Relaxed structures: P42/mnm IrO2(101) on R-3c LaAlO3(0001)

2 cells of IrO2(101) on 2 of LaAlO3(0001), with [10-1] along [2-1-10]; the film is strained by +3.6% and −2.3% in the plane and −0.5% along its normal. The learned potential PET-MAD placed the film on the substrate, for up to three pairs of terminations. DFT then relaxed up to 6 Å on each side of the interface, with the rest of the substrate held and the rest of the film rigid, and the same atoms of each slab alone.

The interface (18 Al, 20 Ir, 18 La and 94 O atoms), relaxed in r2SCAN+rVV10:
150
Lattice="-2.6748 4.6329 0 -8.0244 -4.6329 0 0 0 46.08" pbc="T T F"
O -5.95 2.6 6.625
La -5.327 -2.929 6.886
O -6.594 -0.942 7.049
O -9.304 -0.268 7.188
Al -8.057 -1.295 8.066
Al -5.385 3.041 8.163
O -6.782 -2.535 9.023
O -9.333 -2.216 9.049
La -10.658 -0.005 9.043
O -2.523 -0.035 8.961
O -4.114 2.171 9.018
O -4.148 -2.184 9.086
La -5.385 -0.006 9.129
O -7.773 -0.012 9.297
Al -2.652 1.532 10.017
Al -5.378 -3.07 10.209
O -5.556 -1.486 11.211
O -3.944 0.643 11.201
O -1.303 0.866 11.241
O -2.798 3.088 11.202
La -8.071 -1.582 11.258
La -2.634 -1.514 11.3
O -9.307 0.681 11.286
O -6.605 1.007 11.314
Al -5.362 0.017 12.332
Al 0 0.002 12.323
O -7.874 -3.089 13.421
La -5.35 -3.089 13.421
O -9.437 -0.902 13.421
O -4.087 -0.902 13.421
O -6.762 -0.642 13.421
O -1.413 -0.642 13.421
O -5.199 1.544 13.421
La -2.675 1.544 13.421
Al -8.024 -1.544 14.51
Al -2.675 -1.544 14.51
O -6.612 -2.186 15.598
O -8.175 0 15.598
La -5.35 0 15.598
O -2.825 0 15.598
La 0 0 15.598
O -6.612 2.186 15.598
O -1.262 2.186 15.598
O -3.937 2.447 15.598
Al -5.35 -3.089 16.687
Al -2.675 1.544 16.687
O -6.762 -3.73 17.776
La -8.024 -1.544 17.776
O -5.199 -1.544 17.776
La -2.675 -1.544 17.776
O -6.762 0.642 17.776
O -1.413 0.642 17.776
O -4.087 0.902 17.776
O -2.524 3.089 17.776
Al -5.35 0 18.865
Al 0 0 18.865
O -8.175 -3.089 19.954
La -5.35 -3.089 19.954
O -6.612 -0.902 19.954
O -9.287 -0.642 19.954
O -3.937 -0.642 19.954
O -5.5 1.544 19.954
La -2.675 1.544 19.954
O -3.937 3.73 19.954
Al -5.338 3.089 21.048
Al -8.042 -1.533 21.067
O -7.913 0.038 22.097
La -5.384 -0.029 22.055
O -1.441 2.464 22.11
La -7.988 -4.599 22.153
O -6.747 -2.388 22.177
O -4.089 -2.153 22.161
O -2.501 -0.023 22.159
O -4.116 2.132 22.153
Al -2.628 1.544 23.217
Al -8.02 1.52 23.295
O -6.527 0.831 24.153
La -5.361 3.051 24.24
O -9.293 0.629 24.304
O -1.167 0.972 24.267
O -2.945 3.092 24.272
O -5.415 -1.578 24.442
O -3.856 0.578 24.354
La -7.932 -1.593 24.468
Al -5.35 0.015 25.177
Al -10.523 -0.122 25.363
O -9.322 -1.231 26.277
La -2.731 1.56 26.466
O -0.964 0.056 26.639
O -5.442 0.752 26.663
O -7.231 -2.143 27.549
O -8.127 0.471 27.687
O -3.373 -0.15 27.886
O -4.194 2.604 27.885
Ir -8.767 -1.194 28.332
Ir -5.598 -2.505 28.489
Ir -1.52 -0.234 28.573
Ir -4.893 0.96 28.578
O -10.368 -0.325 29.19
O -1.59 1.699 29.162
O -5.634 -0.687 29.264
O -6.465 1.939 29.298
O -8.246 -0.764 30.232
O -6.367 -2.725 30.29
O -2.314 -0.42 30.363
O -4.257 1.539 30.361
Ir -6.464 -0.895 31.038
Ir -9.785 0.246 31.003
Ir -2.424 1.437 31.037
Ir -5.794 2.574 31.071
O -8.651 -3.379 31.794
O -4.672 -1.075 31.824
O -6.539 0.93 31.821
O -2.508 3.263 31.805
O -6.484 -3.735 32.807
O -2.472 -1.419 32.836
O -7.336 -1.125 32.818
O -3.291 1.189 32.822
Ir -8.043 -2.772 33.594
Ir -4.031 -0.456 33.594
Ir -7.372 0.702 33.595
Ir -3.36 3.018 33.595
O -4.691 -2.118 34.4
O -9.618 -1.868 34.4
O -0.679 0.198 34.4
O -5.606 0.449 34.4
O -7.402 -2.151 35.379
O -3.39 0.166 35.379
O -8.232 0.457 35.379
O -4.22 2.773 35.379
Ir -5.632 -2.349 36.172
Ir -8.949 -1.173 36.171
Ir -1.619 -0.032 36.172
Ir -4.937 1.143 36.171
O -5.71 -0.503 36.907
O -10.507 -0.176 36.906
O -1.698 1.813 36.907
O -6.494 2.14 36.906
O -6.51 -2.544 37.96
O -8.342 -0.511 37.961
O -2.497 -0.227 37.96
O -4.329 1.805 37.961
Ir -7.348 -4.199 38.695
Ir -3.336 -1.883 38.695
Ir -6.486 -0.612 38.694
Ir -2.473 1.705 38.694
O -8.776 -3.237 39.465
O -4.764 -0.921 39.465
O -6.606 1.104 39.469
O -2.594 3.42 39.469

The strained slab of P42/mnm IrO2(101) alone (20 Ir and 40 O atoms), relaxed in r2SCAN+rVV10:
60
Lattice="-2.6748 4.6329 0 -8.0244 -4.6329 0 0 0 25.6" pbc="T T F"
O -7.286 -2.261 6.977
O -3.274 0.056 6.978
O -8.147 0.33 6.977
O -4.135 2.647 6.977
Ir -5.562 -2.587 7.717
Ir -8.727 -1.326 7.717
Ir -1.549 -0.271 7.717
Ir -4.715 0.991 7.717
O -5.535 -0.666 8.436
O -10.403 -0.388 8.436
O -1.523 1.65 8.436
O -6.391 1.928 8.436
O -6.355 -2.692 9.508
O -8.239 -0.691 9.507
O -2.342 -0.375 9.508
O -4.227 1.626 9.508
Ir -6.42 -0.855 10.228
Ir -9.797 0.284 10.229
Ir -2.407 1.461 10.228
Ir -5.785 2.6 10.229
O -8.661 -3.371 11.019
O -4.649 -1.054 11.019
O -6.498 0.967 11.019
O -2.486 3.283 11.019
O -6.468 -3.696 12.014
O -2.456 -1.38 12.014
O -7.312 -1.095 12.014
O -3.3 1.222 12.014
Ir -8.028 -2.742 12.791
Ir -4.016 -0.426 12.791
Ir -7.357 0.731 12.792
Ir -3.345 3.048 12.792
O -4.676 -2.088 13.597
O -9.604 -1.838 13.597
O -0.664 0.228 13.597
O -5.591 0.479 13.597
O -7.387 -2.121 14.576
O -3.375 0.196 14.576
O -8.217 0.487 14.576
O -4.205 2.803 14.576
Ir -5.617 -2.319 15.369
Ir -8.934 -1.144 15.368
Ir -1.605 -0.003 15.369
Ir -4.922 1.173 15.368
O -5.695 -0.473 16.104
O -10.492 -0.146 16.103
O -1.683 1.843 16.104
O -6.48 2.17 16.103
O -6.495 -2.514 17.157
O -8.327 -0.481 17.158
O -2.483 -0.198 17.157
O -4.315 1.835 17.158
Ir -7.333 -4.17 17.892
Ir -3.321 -1.853 17.892
Ir -6.471 -0.582 17.89
Ir -2.459 1.734 17.89
O -8.762 -3.207 18.661
O -4.749 -0.891 18.661
O -6.591 1.134 18.666
O -2.579 3.45 18.666
